Relaxed structures: Fm-3m Al(111) on P2/c YTaO4(001)

4 cells of Al(111) on 1 of YTaO4(001), with [1-21] along [100]; the film is strained by +4.9% and −3.4% in the plane and −0.1% along its normal. The learned potential PET-MAD placed the film on the substrate, for up to three pairs of terminations. DFT then relaxed up to 6 Å on each side of the interface, with the rest of the substrate held and the rest of the film rigid, and the same atoms of each slab alone.

The interface (Al24O28Ta7Y7), relaxed in r2SCAN+rVV10:
66
Lattice="5.1082 0 0 0 5.4317 0 0 0 44.8" pbc="T T F"
O 0.202 2.719 6.704
O 3.307 0.319 6.875
Ta 4.409 1.507 7.751
Y 1.83 4.14 7.793
O 0.621 0.375 8.502
O 3.093 2.471 8.843
O 0.446 2.992 9.313
O 3.041 5.033 9.568
Y 1.645 1.291 10.394
Ta 4.214 3.819 10.405
O 0.248 5.043 11.211
O 2.868 3.033 11.619
O 0.135 2.419 11.83
O 2.726 0.444 12.246
Ta 3.907 1.658 13.039
Y 1.353 4.16 13.039
O 5.089 0.444 13.831
O 2.576 2.378 14.314
O 4.938 3.053 14.393
O 2.425 4.988 14.875
Y 1.053 1.271 15.668
Ta 3.607 3.774 15.668
O 4.788 4.988 16.46
O 2.275 3.053 16.943
O 4.637 2.378 17.022
O 2.124 0.444 17.504
Ta 3.306 1.658 18.297
Y 0.752 4.16 18.297
O 4.488 0.444 19.09
O 1.976 2.4 19.532
O 4.354 3.037 19.703
O 1.851 5.004 20.129
Y 0.475 1.273 20.936
Ta 3.022 3.797 20.934
O 4.2 5.021 21.74
O 1.708 2.938 22.087
O 4.108 2.461 22.43
O 1.618 0.309 22.768
Ta 2.757 1.563 23.547
Y 0.246 4.14 23.559
O 4.07 0.433 24.351
O 1.485 2.527 24.576
Al 4.117 0.675 26.215
Al 1.528 2.16 26.391
Al 4.082 3.395 26.546
Al 1.579 4.913 26.615
Al 0.702 0.783 28.788
Al 3.253 2.106 28.771
Al 0.725 3.471 28.792
Al 3.313 4.851 28.792
Al 2.401 0.756 31.046
Al 4.955 2.114 31.046
Al 2.401 3.472 31.046
Al 4.955 4.83 31.046
Al 4.104 0.756 33.339
Al 1.55 2.114 33.339
Al 4.104 3.472 33.339
Al 1.55 4.83 33.339
Al 0.647 0.75 35.622
Al 3.201 2.108 35.622
Al 0.647 3.466 35.622
Al 3.201 4.824 35.622
Al 2.325 0.743 37.934
Al 4.879 2.101 37.934
Al 2.325 3.459 37.934
Al 4.879 4.817 37.934

The strained slab of Fm-3m Al(111) alone (Al24), relaxed in r2SCAN+rVV10:
24
Lattice="5.1082 0 0 0 5.4317 0 0 0 25.6" pbc="T T F"
Al 4.291 0.667 7.095
Al 1.737 2.025 7.095
Al 4.291 3.382 7.095
Al 1.737 4.741 7.095
Al 0.869 0.667 9.414
Al 3.423 2.025 9.414
Al 0.869 3.383 9.414
Al 3.423 4.741 9.414
Al 2.534 0.668 11.653
Al 5.088 2.026 11.653
Al 2.534 3.384 11.653
Al 5.088 4.741 11.653
Al 4.237 0.668 13.947
Al 1.683 2.026 13.947
Al 4.237 3.384 13.947
Al 1.683 4.741 13.947
Al 0.78 0.662 16.23
Al 3.334 2.02 16.23
Al 0.78 3.378 16.23
Al 3.334 4.736 16.23
Al 2.457 0.655 18.542
Al 5.012 2.013 18.542
Al 2.457 3.371 18.542
Al 5.012 4.729 18.542
